Relaxed structures from a DFT study of Ag at the Σ5 (210)[001] symmetric tilt grain boundary in fcc Rh

They can include metastable forms and reference structures, such as a clean host or a free molecule. Learned potentials proposed many of the starting structures, and made any amorphous part.

A periodic cell (AgRh149), relaxed in r2SCAN with the first 25 atoms held:
150
Lattice="9.5015 -4.2492 0 0 8.4984 0 0 0 26.248" pbc="T T T"
Rh 6.651 -1.635 1.146
Rh 0.95 2.614 1.146
Rh 4.751 2.614 1.146
Rh 8.551 2.614 1.146
Rh 2.85 6.863 1.146
Rh 8.551 -3.368 1.787
Rh 2.85 0.881 1.787
Rh 6.651 0.881 1.787
Rh 0.95 5.13 1.787
Rh 4.751 5.13 1.787
Rh 8.551 -3.421 24.378
Rh 2.85 0.828 24.378
Rh 6.651 0.828 24.378
Rh 0.95 5.077 24.378
Rh 4.751 5.077 24.378
Rh 6.651 -1.704 25.025
Rh 0.95 2.545 25.025
Rh 4.751 2.545 25.025
Rh 8.551 2.545 25.025
Rh 2.85 6.794 25.025
Rh 0.95 0.021 26.214
Rh 4.751 0.021 26.214
Rh 8.551 0.021 26.214
Rh 2.85 4.27 26.214
Rh 6.651 4.27 26.214
Rh 4.751 -0.814 2.692
Rh 8.551 -0.813 2.691
Rh 2.85 3.433 2.698
Rh 6.652 3.436 2.691
Rh 0.95 7.685 2.692
Rh 6.65 -2.533 3.576
Rh 0.949 1.714 3.574
Rh 4.752 1.715 3.574
Rh 8.552 1.717 3.576
Rh 2.85 5.966 3.577
Rh 2.85 0.035 4.377
Rh 6.65 0.035 4.374
Rh 0.947 4.284 4.375
Rh 4.753 4.285 4.375
Rh 8.551 4.285 4.374
Rh 4.748 -1.668 5.246
Rh 8.546 -1.665 5.249
Rh 2.85 2.586 5.237
Rh 6.655 2.584 5.249
Rh 0.952 6.831 5.247
Rh 0.95 0.892 6.122
Rh 4.751 0.892 6.122
Rh 8.551 0.89 6.121
Rh 2.85 5.139 6.126
Rh 6.651 5.139 6.121
Rh 2.85 -0.792 6.919
Rh 6.649 -0.797 6.91
Rh 0.949 3.452 6.905
Rh 4.751 3.452 6.905
Rh 8.553 3.452 6.91
Rh 8.548 -2.495 7.793
Rh 2.851 1.773 7.769
Rh 6.655 1.755 7.793
Rh 0.951 5.999 7.795
Rh 4.751 5.999 7.795
Rh 0.926 0.04 8.639
Rh 4.774 0.04 8.638
Rh 8.549 0.06 8.659
Rh 2.85 4.285 8.674
Rh 6.654 4.309 8.659
Rh 2.85 6.828 9.446
Rh 6.651 -1.628 9.461
Rh 0.931 2.638 9.455
Rh 4.77 2.638 9.456
Rh 8.551 2.621 9.461
Rh 8.565 -3.351 10.341
Rh 6.636 0.898 10.341
Ag 2.851 0.872 10.392
Rh 0.946 5.15 10.356
Rh 4.754 5.15 10.356
Rh 4.793 -0.815 11.304
Rh 8.537 -0.798 11.252
Rh 2.85 3.479 11.292
Rh 6.665 3.451 11.252
Rh 0.908 7.684 11.303
Rh 6.663 -2.524 11.907
Rh 8.54 1.725 11.908
Rh 0.88 1.774 11.936
Rh 4.822 1.776 11.936
Rh 2.85 6.005 11.907
Rh 6.673 -0.011 13.107
Rh 8.532 4.238 13.107
Rh 0.943 4.256 13.104
Rh 4.759 4.258 13.104
Rh 2.851 -0.056 13.162
Rh 6.654 -2.623 14.281
Rh 0.961 1.604 14.284
Rh 4.738 1.603 14.283
Rh 8.547 1.626 14.281
Rh 2.85 5.864 14.281
Rh 4.761 -0.9 14.925
Rh 8.558 -0.893 14.916
Rh 2.851 3.352 14.903
Rh 6.645 3.356 14.916
Rh 0.942 7.599 14.925
Rh 8.549 -3.444 15.826
Rh 2.85 0.797 15.824
Rh 6.653 0.805 15.826
Rh 0.949 5.054 15.823
Rh 4.751 5.054 15.823
Rh 6.654 -1.724 16.711
Rh 0.952 2.526 16.706
Rh 4.748 2.526 16.705
Rh 8.548 2.525 16.711
Rh 2.85 6.774 16.712
Rh 0.949 -0.039 17.512
Rh 4.752 -0.039 17.511
Rh 8.553 -0.04 17.509
Rh 2.85 4.211 17.504
Rh 6.65 4.21 17.509
Rh 8.552 -2.582 18.378
Rh 2.85 1.667 18.38
Rh 6.65 1.667 18.378
Rh 0.95 5.917 18.378
Rh 4.751 5.917 18.377
Rh 2.85 -0.885 19.256
Rh 6.652 -0.886 19.257
Rh 0.951 3.363 19.253
Rh 4.75 3.363 19.253
Rh 8.55 3.364 19.257
Rh 0.951 0.804 20.042
Rh 4.751 0.804 20.042
Rh 8.552 0.804 20.041
Rh 2.851 5.053 20.04
Rh 6.651 5.053 20.041
Rh 4.751 -1.745 20.924
Rh 8.552 -1.745 20.924
Rh 2.851 2.505 20.925
Rh 6.651 2.505 20.924
Rh 0.95 6.754 20.924
Rh 2.85 -0.04 21.792
Rh 6.651 -0.04 21.792
Rh 0.95 4.209 21.791
Rh 4.751 4.209 21.791
Rh 8.551 4.209 21.792
Rh 6.651 -2.604 22.587
Rh 0.95 1.645 22.588
Rh 4.752 1.645 22.588
Rh 8.552 1.645 22.587
Rh 2.851 5.894 22.586
Rh 4.751 -0.876 23.476
Rh 8.552 -0.876 23.476
Rh 2.851 3.374 23.476
Rh 6.651 3.373 23.476
Rh 0.951 7.622 23.476

A periodic cell (AgRh149), relaxed in r2SCAN with the first 25 atoms held:
150
Lattice="9.5015 -4.2492 0 0 8.4984 0 0 0 26.248" pbc="T T T"
Rh 6.651 -1.635 1.146
Rh 0.95 2.614 1.146
Rh 4.751 2.614 1.146
Rh 8.551 2.614 1.146
Rh 2.85 6.863 1.146
Rh 8.551 -3.368 1.787
Rh 2.85 0.881 1.787
Rh 6.651 0.881 1.787
Rh 0.95 5.13 1.787
Rh 4.751 5.13 1.787
Rh 8.551 -3.421 24.378
Rh 2.85 0.828 24.378
Rh 6.651 0.828 24.378
Rh 0.95 5.077 24.378
Rh 4.751 5.077 24.378
Rh 6.651 -1.704 25.025
Rh 0.95 2.545 25.025
Rh 4.751 2.545 25.025
Rh 8.551 2.545 25.025
Rh 2.85 6.794 25.025
Rh 0.95 0.021 26.214
Rh 4.751 0.021 26.214
Rh 8.551 0.021 26.214
Rh 2.85 4.27 26.214
Rh 6.651 4.27 26.214
Rh 4.751 -0.823 2.691
Rh 8.552 -0.822 2.691
Rh 2.851 3.427 2.691
Rh 6.651 3.427 2.692
Rh 0.95 7.676 2.692
Rh 6.651 -2.547 3.575
Rh 0.95 1.702 3.575
Rh 4.751 1.702 3.575
Rh 8.551 1.702 3.575
Rh 2.85 5.95 3.576
Rh 2.85 0.016 4.375
Rh 6.651 0.015 4.375
Rh 0.95 4.265 4.376
Rh 4.751 4.265 4.376
Rh 8.551 4.265 4.375
Rh 4.75 -1.692 5.243
Rh 8.551 -1.692 5.243
Rh 2.85 2.558 5.242
Rh 6.65 2.557 5.243
Rh 0.949 6.806 5.243
Rh 0.951 0.858 6.12
Rh 4.751 0.858 6.121
Rh 8.552 0.859 6.121
Rh 2.851 5.107 6.122
Rh 6.651 5.108 6.121
Rh 2.85 -0.833 6.909
Rh 6.652 -0.833 6.908
Rh 0.951 3.415 6.911
Rh 4.75 3.416 6.911
Rh 8.55 3.416 6.908
Rh 8.553 -2.533 7.788
Rh 2.851 1.716 7.786
Rh 6.651 1.716 7.788
Rh 0.951 5.966 7.788
Rh 4.751 5.966 7.789
Rh 0.948 0.01 8.654
Rh 4.753 0.009 8.654
Rh 8.552 0.008 8.656
Rh 2.85 4.259 8.66
Rh 6.651 4.258 8.656
Rh 6.654 -1.677 9.453
Rh 0.952 2.573 9.457
Rh 4.749 2.574 9.457
Rh 8.548 2.572 9.453
Rh 2.85 6.821 9.452
Rh 8.549 -3.401 10.34
Rh 2.85 0.84 10.34
Rh 6.653 0.849 10.339
Rh 0.948 5.097 10.341
Rh 4.752 5.097 10.341
Rh 4.76 -0.86 11.239
Rh 8.557 -0.854 11.247
Rh 6.645 3.396 11.247
Rh 0.941 7.639 11.239
Rh 2.85 3.393 11.257
Rh 6.654 -2.576 11.889
Rh 0.963 1.652 11.884
Rh 4.738 1.652 11.883
Rh 8.549 1.674 11.888
Rh 2.85 5.91 11.886
Rh 2.852 -0.049 13.011
Rh 6.673 -0.012 13.068
Rh 8.53 4.237 13.068
Rh 0.944 4.252 13.069
Rh 4.758 4.252 13.069
Rh 0.884 1.726 14.236
Rh 4.815 1.725 14.236
Rh 6.66 -2.573 14.264
Rh 8.54 1.677 14.263
Rh 2.849 5.959 14.262
Rh 4.793 -0.854 14.862
Rh 8.538 -0.839 14.912
Rh 2.85 3.439 14.875
Rh 6.665 3.409 14.912
Rh 0.909 7.645 14.863
Rh 8.565 -3.395 15.823
Ag 2.85 0.828 15.784
Rh 6.636 0.853 15.823
Rh 0.947 5.106 15.81
Rh 4.752 5.106 15.81
Rh 6.652 -1.676 16.703
Rh 0.929 2.592 16.71
Rh 4.771 2.593 16.71
Rh 8.55 2.573 16.703
Rh 2.85 6.782 16.719
Rh 0.925 -0.008 17.528
Rh 4.776 -0.008 17.527
Rh 8.548 0.012 17.506
Rh 2.85 4.237 17.492
Rh 6.654 4.261 17.506
Rh 8.547 -2.544 18.374
Rh 2.85 1.724 18.399
Rh 6.654 1.705 18.373
Rh 0.95 5.95 18.372
Rh 4.751 5.95 18.371
Rh 2.85 -0.844 19.246
Rh 6.649 -0.85 19.256
Rh 0.948 3.4 19.26
Rh 4.751 3.4 19.26
Rh 8.553 3.4 19.255
Rh 0.95 0.838 20.042
Rh 4.752 0.838 20.041
Rh 8.551 0.836 20.042
Rh 2.85 5.085 20.037
Rh 6.651 5.085 20.043
Rh 4.748 -1.721 20.921
Rh 8.547 -1.718 20.919
Rh 2.851 2.532 20.931
Rh 6.656 2.531 20.919
Rh 0.952 6.777 20.921
Rh 2.85 -0.021 21.79
Rh 6.65 -0.02 21.794
Rh 0.948 4.229 21.793
Rh 4.753 4.229 21.793
Rh 8.551 4.229 21.794
Rh 6.651 -2.589 22.587
Rh 0.949 1.658 22.589
Rh 4.752 1.658 22.589
Rh 8.552 1.66 22.587
Rh 2.851 5.91 22.586
Rh 4.751 -0.867 23.476
Rh 8.551 -0.867 23.476
Rh 2.851 3.38 23.47
Rh 6.652 3.382 23.476
Rh 0.95 7.631 23.476

A periodic cell (Rh150), relaxed in r2SCAN with the first 25 atoms held:
150
Lattice="9.5015 -4.2492 0 0 8.4984 0 0 0 26.248" pbc="T T T"
Rh 6.651 -1.635 1.146
Rh 0.95 2.614 1.146
Rh 4.751 2.614 1.146
Rh 8.551 2.614 1.146
Rh 2.85 6.863 1.146
Rh 8.551 -3.368 1.787
Rh 2.85 0.881 1.787
Rh 6.651 0.881 1.787
Rh 0.95 5.13 1.787
Rh 4.751 5.13 1.787
Rh 8.551 -3.421 24.378
Rh 2.85 0.828 24.378
Rh 6.651 0.828 24.378
Rh 0.95 5.077 24.378
Rh 4.751 5.077 24.378
Rh 6.651 -1.704 25.025
Rh 0.95 2.545 25.025
Rh 4.751 2.545 25.025
Rh 8.551 2.545 25.025
Rh 2.85 6.794 25.025
Rh 0.95 0.021 26.214
Rh 4.751 0.021 26.214
Rh 8.551 0.021 26.214
Rh 2.85 4.27 26.214
Rh 6.651 4.27 26.214
Rh 4.751 -0.817 2.693
Rh 8.551 -0.817 2.693
Rh 2.851 3.432 2.693
Rh 6.651 3.432 2.693
Rh 0.95 7.681 2.693
Rh 6.651 -2.539 3.579
Rh 0.95 1.71 3.578
Rh 4.75 1.71 3.578
Rh 8.551 1.711 3.578
Rh 2.85 5.96 3.578
Rh 2.85 0.027 4.378
Rh 6.65 0.027 4.378
Rh 0.95 4.276 4.378
Rh 4.75 4.276 4.378
Rh 8.551 4.276 4.378
Rh 4.75 -1.677 5.247
Rh 8.55 -1.677 5.247
Rh 2.849 2.572 5.247
Rh 6.65 2.572 5.247
Rh 0.949 6.821 5.247
Rh 0.95 0.877 6.127
Rh 4.75 0.877 6.127
Rh 8.551 0.877 6.127
Rh 2.85 5.126 6.127
Rh 6.651 5.126 6.127
Rh 2.85 -0.812 6.914
Rh 6.65 -0.812 6.913
Rh 0.949 3.438 6.913
Rh 4.75 3.438 6.913
Rh 8.551 3.437 6.914
Rh 8.551 -2.509 7.796
Rh 2.85 1.74 7.796
Rh 6.651 1.741 7.796
Rh 0.95 5.99 7.796
Rh 4.751 5.99 7.796
Rh 0.95 0.037 8.665
Rh 4.75 0.037 8.665
Rh 8.551 0.037 8.665
Rh 2.85 4.286 8.665
Rh 6.65 4.286 8.665
Rh 6.651 -1.647 9.461
Rh 0.949 2.603 9.461
Rh 4.75 2.603 9.461
Rh 8.551 2.603 9.461
Rh 2.85 6.852 9.461
Rh 8.55 -3.372 10.35
Rh 2.849 0.877 10.35
Rh 0.949 5.126 10.349
Rh 6.65 0.877 10.35
Rh 4.75 5.126 10.35
Rh 4.75 -0.824 11.257
Rh 8.551 -0.825 11.257
Rh 2.849 3.425 11.257
Rh 6.651 3.425 11.257
Rh 0.949 7.674 11.257
Rh 6.65 -2.543 11.9
Rh 0.949 1.706 11.901
Rh 4.75 1.706 11.9
Rh 8.551 1.706 11.9
Rh 2.85 5.955 11.9
Rh 2.853 -0.013 13.088
Rh 6.652 -0.012 13.088
Rh 0.951 4.239 13.088
Rh 4.751 4.237 13.088
Rh 8.55 4.236 13.088
Rh 6.65 -2.599 14.27
Rh 0.949 1.65 14.27
Rh 4.75 1.65 14.27
Rh 8.55 1.65 14.27
Rh 2.849 5.899 14.27
Rh 4.751 -0.871 14.907
Rh 8.552 -0.871 14.907
Rh 2.85 3.378 14.907
Rh 6.651 3.378 14.907
Rh 0.95 7.628 14.907
Rh 8.55 -3.422 15.816
Rh 2.85 0.828 15.816
Rh 6.65 0.828 15.815
Rh 0.949 5.076 15.816
Rh 4.75 5.077 15.815
Rh 6.65 -1.7 16.702
Rh 0.949 2.55 16.703
Rh 4.75 2.55 16.702
Rh 8.551 2.55 16.703
Rh 2.85 6.799 16.703
Rh 0.95 -0.017 17.5
Rh 4.751 -0.017 17.5
Rh 8.551 -0.017 17.5
Rh 2.85 4.232 17.5
Rh 6.651 4.232 17.5
Rh 8.551 -2.563 18.37
Rh 2.85 1.686 18.37
Rh 6.65 1.686 18.37
Rh 0.95 5.935 18.37
Rh 4.75 5.936 18.37
Rh 2.85 -0.868 19.251
Rh 6.65 -0.868 19.251
Rh 0.95 3.381 19.251
Rh 4.75 3.381 19.251
Rh 8.551 3.381 19.251
Rh 0.95 0.819 20.036
Rh 4.751 0.819 20.036
Rh 8.551 0.819 20.036
Rh 2.85 5.068 20.036
Rh 6.651 5.068 20.036
Rh 4.751 -1.733 20.92
Rh 8.551 -1.733 20.92
Rh 2.85 2.516 20.92
Rh 6.651 2.516 20.92
Rh 0.95 6.765 20.92
Rh 2.85 -0.031 21.789
Rh 6.651 -0.031 21.789
Rh 0.95 4.218 21.789
Rh 4.75 4.218 21.789
Rh 8.551 4.218 21.789
Rh 6.651 -2.597 22.584
Rh 0.95 1.652 22.584
Rh 4.751 1.652 22.584
Rh 8.552 1.652 22.584
Rh 2.851 5.901 22.584
Rh 4.751 -0.872 23.474
Rh 8.552 -0.872 23.474
Rh 2.851 3.377 23.474
Rh 6.651 3.377 23.474
Rh 0.95 7.627 23.474

A slab (AgRh149, net moment 7.1 μB), relaxed in r2SCAN with the first 25 atoms held:
150
Lattice="9.5015 -4.2492 0 0 8.4984 0 0 0 37.74" pbc="T T F"
Rh 8.548 -3.457 17.471
Rh 2.847 0.792 17.471
Rh 6.647 0.792 17.471
Rh 0.946 5.041 17.471
Rh 4.747 5.041 17.471
Rh 6.647 -1.758 18.122
Rh 0.947 2.491 18.122
Rh 4.747 2.491 18.122
Rh 8.548 2.491 18.122
Rh 2.847 6.74 18.122
Rh 0.947 0.028 19.313
Rh 4.747 0.028 19.313
Rh 8.548 0.028 19.313
Rh 2.847 4.278 19.313
Rh 6.647 4.278 19.313
Rh 6.647 -1.56 20.485
Rh 0.947 2.688 20.485
Rh 4.747 2.688 20.485
Rh 8.548 2.688 20.485
Rh 2.847 6.938 20.485
Rh 8.548 -3.306 21.118
Rh 2.847 0.943 21.118
Rh 6.647 0.943 21.118
Rh 0.946 5.192 21.118
Rh 4.747 5.192 21.118
Ag 0.944 4.175 6.196
Rh 2.86 -0.076 6.499
Rh 6.654 -0.085 6.505
Rh 4.739 4.164 6.505
Rh 8.532 4.173 6.499
Rh 6.645 -2.636 7.255
Rh 0.945 1.562 7.293
Rh 4.746 1.613 7.255
Rh 8.501 1.635 7.268
Rh 2.89 5.884 7.268
Rh 8.553 -0.951 8.019
Rh 4.754 -0.949 8.025
Rh 2.837 3.298 8.019
Rh 6.636 3.3 8.025
Rh 0.944 7.525 8.009
Rh 8.544 -3.464 8.928
Rh 2.847 0.785 8.928
Rh 6.637 0.778 8.925
Rh 0.945 5.041 8.906
Rh 4.754 5.028 8.925
Rh 6.651 -1.754 9.783
Rh 0.945 2.504 9.767
Rh 4.741 2.495 9.782
Rh 8.549 2.491 9.777
Rh 2.843 6.74 9.778
Rh 0.945 -0.071 10.596
Rh 4.747 -0.068 10.604
Rh 8.551 -0.07 10.588
Rh 2.842 4.179 10.588
Rh 6.645 4.181 10.604
Rh 8.548 -2.622 11.461
Rh 2.844 1.627 11.461
Rh 6.643 1.629 11.453
Rh 0.945 5.875 11.458
Rh 4.75 5.878 11.453
Rh 2.85 -0.931 12.317
Rh 6.648 -0.929 12.322
Rh 0.946 3.32 12.318
Rh 4.745 3.32 12.322
Rh 8.544 3.318 12.317
Rh 0.946 0.762 13.128
Rh 4.746 0.761 13.131
Rh 8.545 0.76 13.126
Rh 2.849 5.009 13.126
Rh 6.647 5.011 13.131
Rh 4.747 -1.782 14.018
Rh 8.547 -1.78 14.019
Rh 2.846 2.469 14.019
Rh 6.647 2.467 14.018
Rh 0.946 6.712 14.002
Rh 2.846 -0.083 14.872
Rh 6.648 -0.082 14.873
Rh 0.947 4.165 14.876
Rh 4.747 4.168 14.873
Rh 8.549 4.166 14.872
Rh 6.647 -2.648 15.672
Rh 0.946 1.6 15.672
Rh 4.746 1.601 15.672
Rh 8.548 1.602 15.67
Rh 2.845 5.851 15.67
Rh 4.747 -0.913 16.567
Rh 8.548 -0.912 16.568
Rh 2.847 3.337 16.568
Rh 6.648 3.336 16.567
Rh 0.947 7.584 16.562
Rh 4.747 -0.757 22.038
Rh 8.548 -0.757 22.038
Rh 2.847 3.493 22.038
Rh 6.648 3.492 22.038
Rh 0.947 7.742 22.037
Rh 6.648 -2.474 22.91
Rh 0.947 1.776 22.91
Rh 4.747 1.775 22.91
Rh 8.548 1.776 22.91
Rh 2.847 6.025 22.91
Rh 2.847 0.09 23.712
Rh 6.648 0.09 23.712
Rh 0.947 4.339 23.712
Rh 4.748 4.339 23.712
Rh 8.548 4.339 23.712
Rh 4.747 -1.618 24.595
Rh 8.547 -1.618 24.595
Rh 2.846 2.631 24.595
Rh 6.647 2.632 24.595
Rh 0.946 6.881 24.595
Rh 0.947 0.937 25.454
Rh 4.747 0.937 25.454
Rh 8.548 0.937 25.454
Rh 2.847 5.186 25.454
Rh 6.648 5.186 25.454
Rh 2.846 -0.752 26.27
Rh 6.647 -0.752 26.271
Rh 0.946 3.498 26.27
Rh 4.746 3.498 26.271
Rh 8.547 3.498 26.27
Rh 8.547 -2.447 27.141
Rh 2.846 1.802 27.141
Rh 6.647 1.802 27.141
Rh 0.946 6.052 27.142
Rh 4.747 6.052 27.141
Rh 0.945 0.113 27.977
Rh 4.746 0.113 27.977
Rh 8.547 0.113 27.977
Rh 2.846 4.362 27.977
Rh 6.646 4.363 27.977
Rh 6.646 -1.592 28.814
Rh 0.946 2.657 28.814
Rh 4.746 2.657 28.814
Rh 8.547 2.657 28.814
Rh 2.846 6.906 28.814
Rh 8.546 -3.331 29.726
Rh 2.845 0.918 29.726
Rh 6.646 0.919 29.726
Rh 0.945 5.168 29.726
Rh 4.745 5.168 29.726
Rh 4.746 -0.763 30.489
Rh 8.547 -0.763 30.488
Rh 2.846 3.486 30.489
Rh 6.646 3.486 30.488
Rh 0.946 7.735 30.488
Rh 6.647 -2.457 31.246
Rh 0.946 1.792 31.247
Rh 4.747 1.792 31.247
Rh 8.547 1.792 31.246
Rh 2.846 6.042 31.247

A slab (AgRh150, net moment 6.2 μB), relaxed in r2SCAN with the first 25 atoms held:
151
Lattice="9.5015 -4.2492 0 0 8.4984 0 0 0 37.74" pbc="T T F"
Rh 8.548 -3.457 17.471
Rh 2.847 0.792 17.471
Rh 6.647 0.792 17.471
Rh 0.946 5.041 17.471
Rh 4.747 5.041 17.471
Rh 6.647 -1.758 18.122
Rh 0.947 2.491 18.122
Rh 4.747 2.491 18.122
Rh 8.548 2.491 18.122
Rh 2.847 6.74 18.122
Rh 0.947 0.028 19.313
Rh 4.747 0.028 19.313
Rh 8.548 0.028 19.313
Rh 2.847 4.278 19.313
Rh 6.647 4.278 19.313
Rh 6.647 -1.56 20.485
Rh 0.947 2.688 20.485
Rh 4.747 2.688 20.485
Rh 8.548 2.688 20.485
Rh 2.847 6.938 20.485
Rh 8.548 -3.306 21.118
Rh 2.847 0.943 21.118
Rh 6.647 0.943 21.118
Rh 0.946 5.192 21.118
Rh 4.747 5.192 21.118
Rh 2.845 -0.076 6.494
Rh 6.646 -0.075 6.494
Rh 0.945 4.174 6.494
Rh 4.746 4.174 6.494
Rh 8.546 4.174 6.494
Rh 6.646 -2.635 7.256
Rh 0.945 1.614 7.256
Rh 4.745 1.614 7.256
Rh 8.546 1.614 7.256
Rh 2.845 5.863 7.256
Rh 4.745 -0.954 8.012
Rh 8.545 -0.954 8.012
Rh 2.845 3.295 8.012
Rh 6.645 3.295 8.012
Rh 0.944 7.545 8.012
Rh 8.546 -3.464 8.923
Rh 2.845 0.785 8.923
Rh 6.646 0.785 8.923
Rh 0.945 5.035 8.923
Rh 4.745 5.035 8.923
Rh 6.646 -1.754 9.775
Rh 0.945 2.495 9.775
Rh 4.745 2.495 9.775
Rh 8.546 2.495 9.775
Rh 2.845 6.744 9.775
Rh 0.945 -0.071 10.595
Rh 4.746 -0.071 10.595
Rh 8.547 -0.071 10.595
Rh 2.846 4.179 10.595
Rh 6.646 4.179 10.595
Rh 8.546 -2.623 11.459
Rh 2.846 1.626 11.459
Rh 6.646 1.626 11.459
Rh 0.945 5.875 11.459
Rh 4.746 5.875 11.459
Rh 2.846 -0.931 12.316
Rh 6.647 -0.931 12.316
Rh 0.946 3.318 12.316
Rh 4.747 3.318 12.316
Rh 8.547 3.318 12.316
Rh 0.946 0.76 13.127
Rh 4.746 0.76 13.127
Rh 8.547 0.76 13.127
Rh 2.846 5.01 13.127
Rh 6.646 5.01 13.127
Rh 4.747 -1.781 14.018
Rh 8.547 -1.781 14.018
Rh 2.846 2.468 14.017
Rh 6.647 2.468 14.018
Rh 0.946 6.718 14.018
Rh 2.847 -0.082 14.872
Rh 6.648 -0.082 14.872
Rh 0.947 4.167 14.872
Rh 4.748 4.167 14.872
Rh 8.548 4.167 14.872
Rh 6.647 -2.648 15.67
Rh 0.946 1.602 15.671
Rh 4.747 1.602 15.671
Rh 8.547 1.601 15.67
Rh 2.846 5.851 15.67
Rh 4.747 -0.912 16.567
Rh 8.548 -0.912 16.567
Rh 2.847 3.337 16.567
Rh 6.648 3.337 16.567
Rh 0.947 7.586 16.567
Rh 4.747 -0.758 22.038
Rh 8.548 -0.757 22.037
Rh 2.847 3.494 22.032
Rh 6.647 3.493 22.037
Rh 0.947 7.741 22.038
Rh 6.647 -2.474 22.91
Rh 0.948 1.774 22.911
Rh 4.747 1.774 22.911
Rh 8.549 1.775 22.91
Rh 2.847 6.025 22.909
Rh 2.847 0.089 23.714
Rh 6.648 0.089 23.712
Rh 0.948 4.338 23.714
Rh 4.746 4.338 23.714
Rh 8.548 4.339 23.712
Rh 4.746 -1.619 24.596
Rh 8.547 -1.618 24.593
Rh 2.846 2.632 24.591
Rh 6.647 2.631 24.593
Rh 0.946 6.88 24.596
Rh 0.949 0.936 25.45
Rh 4.745 0.936 25.45
Rh 8.548 0.936 25.455
Rh 2.847 5.186 25.453
Rh 6.648 5.186 25.455
Rh 2.846 -0.756 26.276
Rh 6.647 -0.753 26.272
Rh 0.948 3.499 26.267
Rh 4.745 3.499 26.267
Rh 8.546 3.496 26.271
Rh 8.549 -2.447 27.137
Rh 2.846 1.802 27.146
Rh 6.645 1.802 27.137
Rh 0.946 6.052 27.144
Rh 4.746 6.052 27.144
Rh 0.944 0.112 27.976
Rh 4.747 0.112 27.976
Rh 8.544 0.112 27.976
Rh 2.846 4.364 27.983
Rh 6.649 4.362 27.976
Rh 6.643 -1.593 28.818
Rh 0.941 2.662 28.806
Rh 4.751 2.662 28.806
Rh 8.55 2.656 28.818
Rh 2.846 6.901 28.826
Rh 8.55 -3.324 29.719
Rh 2.845 0.939 29.676
Rh 6.642 0.926 29.72
Rh 0.939 5.169 29.731
Rh 4.751 5.169 29.731
Rh 4.775 -0.769 30.502
Rh 8.548 -0.765 30.488
Rh 2.846 3.486 30.488
Rh 6.645 3.485 30.489
Rh 0.916 7.73 30.502
Rh 6.661 -2.468 31.251
Rh 0.94 1.812 31.261
Rh 4.753 1.812 31.261
Rh 8.533 1.781 31.251
Rh 2.846 5.996 31.256
Ag 2.846 0.072 32.331
